Relaxed structures from a DFT study of C on Zr's site in HfZrO4 (P21)

They can include metastable forms and reference structures, such as a clean host or a free molecule. Learned potentials proposed many of the starting structures, and made any amorphous part.

A periodic cell (CHf32O128Zr31, charge +3, atomic moments summing to 0.9 μB), relaxed in r2SCAN:
192
Lattice="10.1016 -10.1551 -0.0009 -10.1016 -10.1551 0.0009 -10.097 0 -10.5312" pbc="T T T"
Hf -13.971 -15.252 -10.356
Hf -9.046 -15.12 -10.437
Hf -19.111 -10.115 -10.405
Hf -3.882 -10.133 -10.35
Hf -13.931 -10.204 -10.326
Hf -8.934 -10.125 -10.338
Hf -13.975 -5.062 -10.347
Hf -8.938 -5.049 -10.34
O -7.919 -1.813 -9.874
O -2.887 -11.964 -9.842
O -12.945 -11.943 -9.801
O -7.916 -11.93 -9.804
O -13.049 -6.911 -9.839
O -2.861 -6.884 -9.803
O -7.914 -6.838 -9.8
O -0.229 -8.919 -9.37
O -10.315 -16.385 -9.321
O -5.273 -13.962 -9.318
O -10.317 -13.863 -9.322
O -5.246 -8.859 -9.297
O -10.307 -8.85 -9.328
O -10.295 -3.776 -9.303
O -5.217 -3.825 -9.329
O -0.257 -11.433 -9.175
O -15.363 -8.965 -9.238
O -5.364 -16.559 -9.081
O -15.325 -11.476 -9.111
O -10.278 -11.378 -9.111
O -5.242 -11.408 -9.104
O -10.339 -6.32 -9.127
O -5.242 -6.341 -9.086
O -7.967 -14.573 -8.676
O -12.968 -14.539 -8.604
O -2.91 -14.524 -8.612
O -18.16 -10.208 -8.558
O -2.908 -9.456 -8.582
O -12.995 -9.427 -8.584
O -7.948 -9.414 -8.588
O -7.953 -4.331 -8.59
Zr -8.928 -12.677 -8.051
Zr -3.838 -12.645 -8.051
Zr -8.939 -7.579 -8.058
Zr -8.909 -2.428 -8.055
Zr -13.956 -12.726 -8.036
Zr -13.986 -7.618 -8.016
Zr -3.875 -7.593 -8.046
Zr -11.259 -15.26 -7.842
Zr -6.236 -15.11 -7.779
Zr -1.141 -10.066 -7.836
Zr -11.278 -10.139 -7.719
Zr -6.238 -10.126 -7.718
Zr -6.27 -5.059 -7.709
Zr -11.274 -4.995 -7.715
Zr -16.277 -10.257 -7.647
O -7.811 -17.45 -7.329
O -12.257 -11.987 -7.182
O -7.203 -11.991 -7.188
O -2.131 -11.938 -7.211
O -2.071 -6.926 -7.173
O -12.339 -6.824 -7.164
O -7.239 -6.891 -7.131
O -7.129 -1.981 -7.15
C -8.988 -17.611 -6.923
O -9.931 -14.026 -6.669
O -4.869 -13.945 -6.681
O -9.938 -8.859 -6.658
O 0.489 -8.586 -6.723
O -14.961 -8.876 -6.608
O -4.854 -8.872 -6.634
O -4.863 -3.815 -6.632
O -9.904 -3.705 -6.644
O -9.718 -16.578 -6.512
O -5.135 -16.506 -6.473
O -14.934 -11.43 -6.45
O -9.899 -11.435 -6.457
O 0.198 -11.253 -6.481
O -9.927 -6.295 -6.479
O -4.847 -11.404 -6.448
O -4.85 -6.344 -6.43
O -7.274 -14.478 -6.022
O -2.225 -14.431 -5.965
O -12.311 -9.393 -5.965
O -2.1 -9.389 -5.98
O -2.198 -4.368 -5.963
O 2.91 -9.51 -5.932
O -7.257 -9.4 -5.937
O -7.234 -4.377 -5.901
Hf -11.319 -7.578 -5.459
Hf -11.291 -12.715 -5.445
Hf -6.221 -12.66 -5.433
Hf -1.17 -12.623 -5.448
Hf -6.238 -7.599 -5.402
Hf -1.289 -7.609 -5.36
Hf -6.218 -2.559 -5.392
Hf -6.211 -17.855 -5.315
Hf -3.915 -15.234 -5.115
Hf -13.955 -10.152 -5.069
Hf -8.94 -10.149 -5.085
Hf -3.863 -10.124 -5.095
Hf -8.951 -5.036 -5.079
Hf -3.885 -5.044 -5.091
Hf -8.895 -15.143 -5.032
Hf 1.237 -10.183 -5.018
O -2.925 -17.038 -4.598
O -2.836 -11.903 -4.557
O -2.914 -6.866 -4.556
O 2.203 -6.842 -4.615
O -2.846 -1.798 -4.558
O 2.201 -11.952 -4.535
O -7.894 -11.928 -4.546
O -7.904 -6.846 -4.431
O -5.276 -13.953 -4.088
O -0.215 -13.921 -4.054
O -0.155 -8.858 -4.109
O -10.335 -8.85 -4.064
O -5.246 -8.872 -4.041
O 4.86 -8.885 -4.019
O -5.253 -3.798 -4.014
O -0.192 -3.761 -4.038
O -0.281 -16.467 -3.934
O -10.284 -11.388 -3.852
O -5.223 -11.397 -3.861
O -0.206 -6.306 -3.91
O -5.25 -16.506 -3.832
O -0.16 -11.397 -3.844
O 4.873 -11.412 -3.848
O -5.301 -6.338 -3.796
O -2.956 -14.525 -3.377
O -2.858 -9.375 -3.376
O -2.91 -19.591 -3.334
O -7.943 -14.495 -3.347
O 2.138 -14.503 -3.322
O -7.967 -9.406 -3.311
O 2.193 -9.386 -3.331
O -2.902 -4.363 -3.332
Zr -9.096 -7.594 -2.869
Zr -3.869 -17.744 -2.756
Zr -3.874 -12.672 -2.812
Zr 1.18 -12.671 -2.765
Zr -8.944 -12.646 -2.777
Zr -3.892 -7.583 -2.786
Zr 1.164 -7.575 -2.79
Zr -3.862 -2.506 -2.78
Zr -1.241 -15.179 -2.484
Zr -6.279 -10.161 -2.456
Zr -1.186 -10.123 -2.469
Zr -1.19 -5.041 -2.451
Zr -6.238 -15.22 -2.449
Zr -11.328 -10.139 -2.448
Zr 3.881 -10.132 -2.424
Zr -6.224 -4.964 -2.433
O -2.196 -17.019 -1.91
O -7.212 -11.97 -1.903
O -2.173 -11.951 -1.927
O 2.885 -11.935 -1.907
O -2.174 -6.889 -1.922
O 2.867 -6.887 -1.913
O -2.157 -1.831 -1.914
O -7.424 -6.829 -1.605
O -4.882 -13.948 -1.41
O 0.131 -13.912 -1.393
O -4.857 -8.888 -1.381
O 5.22 -8.859 -1.372
O -9.953 -8.845 -1.409
O 0.16 -8.844 -1.414
O -4.864 -3.777 -1.372
O 0.164 -3.777 -1.385
O 0.14 -16.43 -1.33
O -4.89 -16.483 -1.172
O -9.921 -11.4 -1.204
O -4.844 -11.416 -1.193
O 0.19 -11.383 -1.188
O 5.241 -11.398 -1.186
O -4.904 -6.331 -1.192
O 0.177 -6.317 -1.202
O -2.233 -14.444 -0.711
O 2.804 -14.375 -0.747
O -2.206 -9.418 -0.688
O 2.842 -9.391 -0.674
O 7.872 -9.408 -0.701
O -2.219 -4.346 -0.682
O 2.833 -4.306 -0.694
O -7.243 -9.405 -0.63
O 2.29 -16.91 -0.16
Hf -6.162 -12.712 -0.175
Hf -1.188 -12.635 -0.175
Hf 3.854 -12.65 -0.151
Hf -1.199 -7.59 -0.161
Hf -1.133 -17.718 -0.133
Hf -6.024 -7.745 -0.114
Hf 3.855 -7.6 -0.137
Hf -1.193 -2.527 -0.148

A periodic cell (CHf16O64Zr15, charge +3, atomic moments summing to 0.9 μB), relaxed in r2SCAN:
96
Lattice="-0.0046 0 10.5321 10.0993 0 5.2652 -0.0023 10.1551 5.266" pbc="T T T"
O 0.011 1.404 1.081
C 0.366 2.356 2.076
O 0.005 1.786 3.256
O 0.204 6.428 3.92
O 5.279 1.278 3.952
O -0.001 4.027 4.324
O 2.802 0.839 4.439
O 7.96 0.729 4.548
O 2.858 5.847 4.54
Hf 3.913 2.447 5.285
Hf 6.285 0.001 5.451
Hf 1.189 5.155 5.495
O 2.234 3.341 5.912
O 2.194 8.306 5.886
O 7.199 3.274 5.966
O 4.908 1.236 6.538
O 4.886 6.319 6.472
O 4.855 3.783 6.753
O 2.307 0.791 7.162
O 7.288 0.795 7.157
O 7.22 5.768 7.182
O 2.174 5.86 7.247
O 2.079 10.03 7.185
Zr 1.201 2.562 7.715
Zr 1.218 7.767 7.75
Zr 6.253 2.591 7.799
Zr 6.296 7.57 7.752
Zr 8.902 0.005 8.027
Zr 3.846 5.113 8.106
Zr 3.966 10.074 8.127
Zr 8.951 5.098 8.188
O 7.964 8.369 8.622
O 7.833 3.382 8.711
O 2.99 8.21 8.677
O 2.806 3.306 8.752
O 0.143 1.302 8.991
O 5.271 1.282 9.193
O 5.241 6.345 9.156
O 0.256 6.462 9.193
O 5.292 8.896 9.344
O 0.249 9.087 9.322
O 5.219 3.815 9.38
O 0.109 3.872 9.454
O 2.877 0.74 9.842
O 7.971 0.767 9.804
O 7.863 5.931 9.829
O 2.884 5.775 9.936
Hf 3.944 2.512 10.364
Hf 8.906 2.617 10.383
Hf 3.953 7.588 10.396
Hf 8.958 7.67 10.375
Hf 6.297 0.015 10.731
Hf 1.19 5.107 10.72
Hf 6.268 5.081 10.703
Hf 1.339 10.077 10.782
O 2.096 3.133 11.285
O 7.216 3.299 11.279
O 2.283 8.342 11.29
O 7.279 8.393 11.269
O 10.04 1.267 11.529
O 4.808 1.235 11.802
O 4.903 6.343 11.784
O 9.912 6.422 11.796
O 9.871 8.968 11.846
O 4.753 3.786 11.98
O 4.923 8.882 11.953
O 9.916 3.813 12.088
O 7.242 0.808 12.444
O 2.159 5.714 12.497
O 7.233 5.8 12.464
O 1.782 2.6 12.624
Zr 6.165 2.563 13.024
Zr 6.322 7.634 13.014
Zr 1.235 7.576 13.056
Zr 3.93 5.223 13.321
Zr 8.955 5.175 13.381
Zr 3.945 10.124 13.373
O 7.793 3.374 13.939
O 2.955 8.312 13.893
O 8.021 8.339 13.905
O 5.293 6.359 14.424
O 0.233 8.916 14.54
O 4.903 3.793 14.605
O 5.326 8.894 14.617
O 7.907 5.886 15.134
Hf 8.812 2.554 15.53
Hf 3.988 7.597 15.642
Hf 8.985 7.647 15.663
Hf 1.187 10.14 15.831
Hf 6.247 5.064 15.997
O 7.342 8.437 16.554
O 9.91 6.259 17.04
O 4.918 8.846 17.205
O 10.005 8.841 17.211
O 9.843 3.533 17.413
Zr 8.917 10.129 18.509

A periodic cell (CHf16O64Zr15, charge +4), relaxed in HSE06:
96
Lattice="-0.0046 0 10.5321 10.0993 0 5.2652 -0.0023 10.1551 5.266" pbc="T T T"
O 2.274 2.886 3.244
C 1.1 2.709 3.618
O 0.494 1.577 3.776
O 0.173 6.28 3.876
O 5.272 1.28 3.961
O 0.368 3.725 4.041
O 7.92 0.708 4.543
O 2.92 0.645 4.55
Hf 3.874 2.432 5.268
Hf 1.213 5.187 5.519
O 7.166 3.227 5.967
O 2.204 3.36 6.055
O 2.286 8.594 6.08
O 9.909 1.257 6.397
O 4.906 6.3 6.466
O 4.892 1.259 6.56
O 4.808 3.77 6.774
O 2.227 9.759 6.945
O 7.248 0.73 7.208
O 2.248 0.855 7.187
O 7.234 5.746 7.155
O 2.226 5.941 7.157
Zr 1.001 2.58 7.635
Zr 6.288 7.559 7.734
Zr 6.251 2.563 7.754
Zr 1.17 7.732 7.808
Zr 8.992 0.091 7.938
Zr 8.948 5.061 7.944
Zr 3.889 5.184 8.104
Zr 4.021 10.027 8.198
O 8.005 3.251 8.605
O 7.945 8.308 8.602
O 2.967 8.231 8.68
O 2.661 3.338 8.906
O 0.116 1.309 9.035
O 5.26 6.349 9.143
O 5.287 1.248 9.183
O 0.101 3.882 9.171
O 0.185 6.46 9.152
O 5.213 3.803 9.33
O 5.297 8.879 9.336
O 0.235 9.07 9.297
O 8.028 0.732 9.81
O 7.906 5.762 9.813
O 2.852 5.854 9.81
O 2.854 0.762 9.863
O 2.261 3.366 10.314
Hf 4.075 2.409 10.425
Hf 8.759 2.557 10.413
Hf 3.883 7.595 10.418
Hf 8.903 7.573 10.365
Hf 1.018 0.093 10.533
Hf 1.064 5.18 10.635
Hf 6.226 5.094 10.69
Hf 6.281 10.154 10.749
Hf 1.266 10.122 10.801
O 7.082 3.225 11.235
O 7.234 8.327 11.232
O 2.227 8.368 11.333
O 9.943 1.314 11.669
O 9.8 3.866 11.84
O 4.842 6.314 11.78
O 9.945 6.41 11.798
O 4.832 1.178 11.853
O 9.904 8.896 11.883
O 4.704 3.737 12.018
O 4.887 8.88 11.99
O 7.238 0.805 12.44
O 2.136 5.737 12.405
O 7.198 5.808 12.421
Zr 1.168 7.59 13.038
Zr 6.295 7.647 13.008
Zr 6.164 2.555 13.092
Zr 3.849 5.176 13.292
Zr 8.869 5.166 13.346
Zr 3.859 10.127 13.385
O 7.987 8.398 13.84
O 7.768 3.397 13.936
O 2.869 8.35 13.966
O 5.239 6.35 14.384
O 4.924 3.797 14.63
O 0.18 8.858 14.573
O 5.294 8.881 14.611
O 2.825 5.884 15.048
O 7.875 5.914 15.083
Hf 8.935 2.594 15.646
Hf 4.016 7.592 15.606
Hf 8.943 7.726 15.609
Hf 6.23 5.017 15.936
Hf 6.303 10.134 15.994
O 7.307 8.413 16.551
O 9.825 3.938 16.988
O 9.895 6.46 17.023
O 4.933 8.819 17.218
O 9.97 8.935 17.226
Zr 8.847 10.127 18.577

A periodic cell (CHf16O64Zr15, charge +3, net moment 1 μB), relaxed in HSE06:
96
Lattice="-0.0046 0 10.5321 10.0993 0 5.2652 -0.0023 10.1551 5.266" pbc="T T T"
O 2.257 1.121 1.972
O 2.75 3.032 3.041
O 5.241 1.243 3.863
O 0.155 6.322 3.888
O -0.002 3.816 4.218
O 2.812 5.792 4.529
O 2.82 0.711 4.552
O 7.923 0.789 4.581
Hf 3.842 2.462 5.161
Hf 1.101 5.051 5.434
Hf 6.245 0.023 5.452
O 7.127 3.22 5.931
O 2.185 3.291 5.95
O 2.326 8.53 6.078
O 4.814 1.25 6.474
O 4.88 6.331 6.481
O 9.739 1.247 6.57
O 4.801 3.797 6.681
O 7.116 0.757 7.217
O 7.224 5.749 7.19
O 2.174 5.873 7.167
O 2.213 0.71 7.257
Zr 1.165 2.554 7.71
Zr 6.2 2.581 7.712
O 9.981 1.589 7.82
Zr 6.298 7.529 7.776
Zr 1.202 7.629 7.763
Zr 8.966 4.945 8.058
Zr 3.818 5.077 8.065
Zr 3.971 10.075 8.127
O 7.855 3.26 8.63
O 2.845 3.25 8.682
O 2.845 8.386 8.681
O 7.898 8.438 8.699
O 0.167 1.293 9.143
O 5.257 1.267 9.14
O 5.166 6.343 9.129
O 0.19 6.437 9.181
O 5.248 3.824 9.289
O 0.219 3.854 9.26
O 5.233 8.872 9.378
O 0.125 9.079 9.355
O 7.993 0.702 9.769
O 2.819 5.776 9.845
O 7.81 5.936 9.797
O 2.897 0.715 9.853
Hf 3.999 2.497 10.264
Hf 8.799 2.572 10.432
Hf 3.856 7.565 10.373
Hf 8.911 7.598 10.368
Hf 1.057 5.114 10.73
Hf 6.203 5.102 10.683
Hf 1.285 10.027 10.83
O 7.174 3.33 11.262
O 2.205 8.276 11.323
O 2.187 3.036 11.423
O 7.416 8.537 11.449
O 10.033 1.294 11.568
O 4.889 1.244 11.765
O 4.833 6.336 11.776
O 9.889 6.38 11.778
O 4.788 3.796 11.911
O 9.869 3.815 12.018
O 4.891 8.854 11.963
O 10.044 8.922 11.964
O 7.316 0.854 12.416
O 7.199 5.837 12.431
C 2.36 2.41 12.544
O 2.137 5.726 12.453
Zr 6.168 2.574 13.007
Zr 6.171 7.571 13.027
Zr 1.186 7.559 13.082
Zr 8.646 9.875 13.216
Zr 3.847 5.127 13.311
Zr 8.904 5.167 13.346
Zr 8.897 0.011 13.355
Zr 3.899 10.11 13.357
O 7.838 3.373 13.89
O 2.888 8.317 13.932
O 7.878 8.198 13.975
O 5.214 6.322 14.4
O 5.043 3.781 14.566
O 0.223 8.874 14.635
O 5.256 8.869 14.648
O 7.922 5.802 15.137
Hf 8.861 2.679 15.533
Hf 3.892 7.585 15.673
Hf 8.954 7.649 15.716
Hf 1.229 10.104 15.885
Hf 6.211 5.045 15.97
Hf 6.29 10.134 16.012
O 7.308 8.399 16.602
O 9.717 3.904 16.994
O 9.928 6.401 17.055
O 4.957 8.855 17.286
O 9.959 8.886 17.312

A periodic cell (CHf16O64Zr15, charge +2), relaxed in HSE06:
96
Lattice="-0.0046 0 10.5321 10.0993 0 5.2652 -0.0023 10.1551 5.266" pbc="T T T"
O 2.344 1.148 1.948
O 2.742 3.058 3.063
O 5.23 1.242 3.85
O 0.157 6.338 3.89
O 2.824 0.712 4.54
O 2.816 5.796 4.538
O 7.9 0.768 4.569
Hf 3.836 2.466 5.151
Hf 6.233 0.018 5.449
Hf 1.105 5.053 5.436
O 7.13 3.232 5.933
O 2.186 3.293 5.945
O 2.327 8.56 6.106
O 4.796 1.25 6.467
O 9.843 1.219 6.473
O 4.868 6.332 6.484
O 4.802 3.801 6.687
O 2.202 0.702 7.244
O 7.113 0.771 7.191
O 7.216 5.759 7.184
O 2.171 5.868 7.174
Zr 1.161 2.543 7.711
Zr 6.198 2.584 7.708
Zr 6.296 7.53 7.773
Zr 1.19 7.625 7.773
O 10.003 1.41 7.897
Zr 8.959 4.964 8.066
Zr 3.815 5.076 8.075
Zr 3.967 10.066 8.114
O 7.811 3.315 8.649
O 2.837 3.251 8.677
O 2.849 8.376 8.689
O 7.908 8.413 8.684
O 0.147 1.288 9.116
O 5.24 1.268 9.125
O 5.167 6.341 9.131
O 0.182 6.406 9.179
O 0.216 3.829 9.295
O 5.228 3.82 9.303
O 5.235 8.864 9.378
O 0.149 9.024 9.356
O 10.094 3.843 9.479
O 2.869 0.732 9.844
O 7.981 0.721 9.766
O 7.808 5.942 9.806
O 2.814 5.777 9.854
Hf 3.985 2.486 10.274
Hf 8.808 2.57 10.386
Hf 3.861 7.564 10.384
Hf 8.918 7.605 10.383
Hf 1.054 5.11 10.748
Hf 6.211 5.094 10.685
Hf 1.277 10.034 10.798
O 7.195 3.328 11.266
O 2.213 8.291 11.327
O 2.179 3.073 11.435
O 7.379 8.513 11.406
O 10.036 1.299 11.531
O 4.912 1.234 11.741
O 4.842 6.333 11.773
O 9.885 6.354 11.781
O 4.799 3.79 11.925
O 9.883 3.806 12.025
O 4.889 8.857 11.973
O 10.018 8.866 11.951
O 7.316 0.839 12.412
O 7.198 5.821 12.446
O 2.141 5.742 12.463
C 2.368 2.433 12.554
Zr 6.19 2.565 13.009
Zr 6.205 7.589 13.037
Zr 1.176 7.577 13.079
Zr 8.708 9.973 13.174
Zr 3.857 5.138 13.312
Zr 8.889 0.003 13.357
Zr 8.899 5.128 13.359
Zr 3.88 10.108 13.36
O 7.844 3.347 13.91
O 2.882 8.31 13.936
O 7.882 8.242 13.968
O 5.213 6.337 14.403
O 5.049 3.787 14.573
O 0.217 8.887 14.641
O 5.243 8.874 14.655
O 7.904 5.819 15.13
Hf 8.886 2.637 15.607
Hf 3.878 7.6 15.684
Hf 8.947 7.657 15.686
Hf 1.184 10.142 15.923
Hf 6.205 5.054 15.968
Hf 6.3 10.134 15.992
O 7.309 8.401 16.597
O 9.715 3.914 17.025
O 9.922 6.411 17.052
O 4.957 8.852 17.286
O 9.958 8.899 17.303

A periodic cell (CHf16O64Zr15), relaxed in HSE06:
96
Lattice="-0.0046 0 10.5321 10.0993 0 5.2652 -0.0023 10.1551 5.266" pbc="T T T"
O 2.281 1.145 1.999
O 2.748 3.067 3.065
O 0.18 6.401 3.85
O 5.241 1.261 3.852
O 0.13 1.224 3.996
O 0.022 3.941 4.189
O 7.892 0.72 4.54
O 2.842 5.789 4.522
O 2.896 0.667 4.57
Hf 3.863 2.445 5.156
Hf 1.127 0.05 5.42
Hf 1.133 5.089 5.421
O 7.149 3.213 5.918
O 2.184 3.27 5.914
O 2.255 8.525 6.063
O 9.842 1.195 6.428
O 4.848 1.243 6.475
O 4.855 6.319 6.459
O 4.828 3.784 6.692
O 7.212 0.712 7.196
O 2.175 0.751 7.181
O 7.199 5.737 7.176
O 2.185 5.846 7.172
Zr 6.254 2.533 7.705
Zr 1.161 2.56 7.744
Zr 6.281 7.541 7.749
Zr 1.167 7.626 7.739
Zr 8.988 0.093 8.077
Zr 8.968 5.01 8.059
Zr 3.842 5.084 8.07
Zr 3.967 10.077 8.136
O 7.916 3.233 8.58
O 2.867 8.347 8.632
O 7.928 8.352 8.597
O 2.859 3.275 8.677
O 0.166 1.302 9.125
O 5.196 1.256 9.095
O 0.157 6.342 9.139
O 5.181 6.342 9.118
O 0.228 3.802 9.317
O 5.279 3.805 9.291
O 0.209 8.871 9.306
O 5.231 8.874 9.363
O 2.827 0.753 9.835
O 7.842 0.752 9.81
O 2.822 5.779 9.847
O 7.851 5.881 9.796
Hf 3.987 2.488 10.255
Hf 8.95 2.531 10.341
Hf 3.831 7.596 10.385
Hf 8.908 7.621 10.351
Hf 1.086 0.041 10.665
Hf 1.052 5.126 10.73
Hf 6.239 5.084 10.693
Hf 6.264 10.143 10.73
O 7.225 3.299 11.249
O 7.233 8.341 11.246
O 2.183 8.355 11.262
O 2.199 3.062 11.438
O 4.852 1.236 11.734
O 9.893 6.367 11.746
O 9.884 1.312 11.809
O 4.846 6.341 11.75
O 4.814 3.795 11.913
O 9.939 3.832 12.004
O 4.868 8.869 11.988
O 9.948 8.889 11.955
O 2.147 5.785 12.438
O 7.202 0.745 12.454
O 7.206 5.799 12.457
C 2.36 2.427 12.569
Zr 6.23 2.548 12.981
Zr 6.256 7.633 13.024
Zr 1.148 7.655 12.985
Zr 8.89 0.044 13.335
Zr 8.892 5.074 13.341
Zr 3.877 5.162 13.281
Zr 3.817 10.115 13.331
O 7.881 3.293 13.902
O 2.848 8.318 13.908
O 7.917 8.37 13.88
O 5.216 6.354 14.377
O 5.053 3.795 14.566
O 0.176 8.93 14.589
O 5.197 8.875 14.638
O 7.871 5.838 15.089
Hf 8.902 7.648 15.606
Hf 8.951 2.554 15.69
Hf 3.844 7.608 15.665
Hf 6.198 5.04 15.957
Hf 6.242 10.121 15.98
O 7.241 8.346 16.52
O 9.752 3.939 17.04
O 9.907 6.435 17.013
O 9.901 8.94 17.194
O 4.904 8.837 17.27

A periodic cell (CHf16O64Zr15, charge -1, net moment 1 μB), relaxed in HSE06:
96
Lattice="-0.0046 0 10.5321 10.0993 0 5.2652 -0.0023 10.1551 5.266" pbc="T T T"
O 2.309 1.124 1.915
O 5.236 1.251 3.832
O 0.185 6.401 3.853
O 0.124 1.213 3.996
O 0.013 3.941 4.192
O 2.883 0.677 4.547
O 7.881 0.722 4.537
O 2.846 5.785 4.532
Hf 3.852 2.457 5.104
Hf 1.127 0.051 5.417
Hf 1.137 5.08 5.419
O 7.141 3.204 5.931
O 2.184 3.264 5.895
O 2.252 8.508 6.062
O 9.809 1.19 6.434
O 4.832 1.254 6.452
O 4.856 6.32 6.464
O 4.828 3.787 6.701
O 2.174 0.745 7.178
O 7.194 0.706 7.204
O 7.202 5.746 7.189
O 2.184 5.837 7.173
Zr 6.222 2.529 7.729
Zr 1.169 7.614 7.748
Zr 1.173 2.559 7.753
Zr 6.269 7.551 7.755
Zr 8.983 0.092 8.078
Zr 8.96 5.013 8.069
Zr 3.843 5.069 8.085
Zr 3.931 10.102 8.097
O 7.892 3.243 8.594
O 2.861 3.273 8.647
O 2.865 8.351 8.627
O 7.931 8.351 8.603
O 0.175 1.301 9.14
O 5.18 1.254 9.095
O 0.155 6.333 9.135
O 5.187 6.339 9.123
O 0.216 3.801 9.317
O 5.252 3.801 9.329
O 0.204 8.861 9.316
O 5.228 8.874 9.358
O 2.82 0.742 9.828
O 7.839 0.761 9.803
O 2.814 5.794 9.843
O 7.855 5.885 9.807
Hf 8.957 2.528 10.34
Hf 3.929 2.484 10.353
Hf 3.836 7.6 10.381
Hf 8.915 7.621 10.355
Hf 1.099 0.059 10.709
Hf 6.237 5.074 10.697
Hf 6.249 10.146 10.728
Hf 1.071 5.083 10.757
O 7.239 8.349 11.25
O 2.115 3.138 11.329
O 7.258 3.304 11.26
O 2.188 8.363 11.261
O 4.926 1.209 11.723
O 4.848 6.34 11.748
O 9.898 6.363 11.743
O 9.891 1.31 11.811
O 4.872 3.81 11.935
O 9.952 3.83 12.009
O 4.866 8.872 11.986
O 9.95 8.882 11.97
O 7.24 0.735 12.447
C 2.571 2.443 12.401
O 2.16 5.796 12.443
O 7.215 5.809 12.462
Zr 6.247 2.535 12.982
Zr 6.249 7.63 13.025
Zr 1.156 7.652 12.989
Zr 8.91 0.04 13.347
Zr 3.875 5.124 13.29
Zr 8.899 5.069 13.344
Zr 3.824 10.133 13.339
O 2.845 3.102 13.523
O 7.891 3.287 13.905
O 2.852 8.319 13.908
O 7.913 8.367 13.89
O 5.221 6.344 14.381
O 5.101 3.797 14.587
O 0.183 8.933 14.609
O 5.201 8.867 14.634
O 7.875 5.827 15.098
Hf 8.911 7.628 15.613
Hf 8.941 2.557 15.697
Hf 3.849 7.602 15.663
Hf 6.198 5.036 15.972
Hf 6.249 10.111 15.967
O 7.246 8.333 16.524
O 9.701 3.947 17.042
O 9.921 6.426 17.017
O 9.907 8.936 17.202
O 4.898 8.833 17.265

A periodic cell (CHf16O64Zr15, charge -2), relaxed in HSE06:
96
Lattice="-0.0046 0 10.5321 10.0993 0 5.2652 -0.0023 10.1551 5.266" pbc="T T T"
Zr 3.731 0.06 2.772
O 2.837 3.227 3.258
O 0.183 6.44 3.837
O 5.234 1.347 3.866
O 0.131 1.293 4.002
O 0.022 4.003 4.216
O 7.882 0.773 4.529
O 2.898 5.73 4.527
O 2.888 0.704 4.609
Hf 3.894 2.54 5.148
Hf 6.218 0.033 5.403
Hf 1.113 0.099 5.399
Hf 1.157 5.153 5.445
O 2.04 8.056 5.76
O 7.186 3.271 5.942
O 2.187 3.283 5.958
O 9.838 1.248 6.421
O 4.846 1.286 6.475
O 4.848 6.352 6.473
O 4.84 3.815 6.712
O 2.145 0.743 7.21
O 7.207 0.732 7.172
O 2.15 5.767 7.241
O 7.206 5.805 7.203
O 1.885 9.965 7.307
Zr 6.261 2.548 7.713
Zr 1.161 2.599 7.742
Zr 6.186 7.646 7.742
Zr 1.218 7.772 7.65
Zr 9.024 0.15 8.043
Zr 3.831 5.107 8.109
Zr 8.976 5.056 8.06
O 7.932 3.264 8.569
O 2.95 8.13 8.617
O 7.891 8.389 8.585
O 2.863 3.233 8.718
O 5.191 1.286 9.089
O 0.171 1.353 9.136
O 0.185 6.432 9.142
O 5.211 6.368 9.136
O 5.282 3.82 9.321
O 0.261 3.867 9.321
O 0.176 8.942 9.282
O 5.201 8.942 9.299
O 7.839 0.79 9.787
O 7.873 5.867 9.817
O 2.858 0.667 9.89
O 2.878 5.694 9.916
Hf 3.98 2.487 10.303
Hf 8.96 2.582 10.342
Hf 8.895 7.649 10.332
Hf 3.851 7.633 10.371
Hf 1.087 0.004 10.722
Hf 6.244 5.105 10.706
Hf 1.033 5.238 10.71
O 7.24 3.322 11.249
O 7.165 8.341 11.189
O 2.144 8.362 11.205
O 4.907 1.264 11.706
O 2.394 2.769 11.699
O 9.88 1.356 11.812
O 4.859 6.374 11.757
O 9.876 6.386 11.754
O 4.838 8.92 11.932
O 9.77 8.887 11.853
O 4.854 3.829 11.954
O 9.936 3.866 12.01
O 7.213 0.758 12.442
O 2.138 5.827 12.437
O 7.218 5.837 12.47
C 2.783 2.325 12.866
Zr 6.252 2.57 13.017
Zr 1.142 7.706 12.973
Zr 6.248 7.69 12.988
Zr 8.9 0.086 13.342
Zr 8.928 5.146 13.331
Zr 3.881 5.193 13.293
Zr 3.822 10.15 13.32
O 2.9 8.307 13.814
O 7.924 3.326 13.894
O 7.908 8.401 13.865
O 5.237 6.403 14.377
O 0.159 8.963 14.531
O 5.155 3.871 14.596
O 5.222 8.921 14.568
O 7.904 5.87 15.1
Hf 3.866 7.607 15.616
Hf 8.896 7.713 15.588
Hf 8.983 2.604 15.688
Hf 6.232 5.098 15.989
Hf 6.23 10.151 15.953
O 7.193 8.368 16.505
O 9.807 3.995 17.031
O 9.882 6.503 17.018
O 4.781 8.886 17.181
O 9.874 8.991 17.163
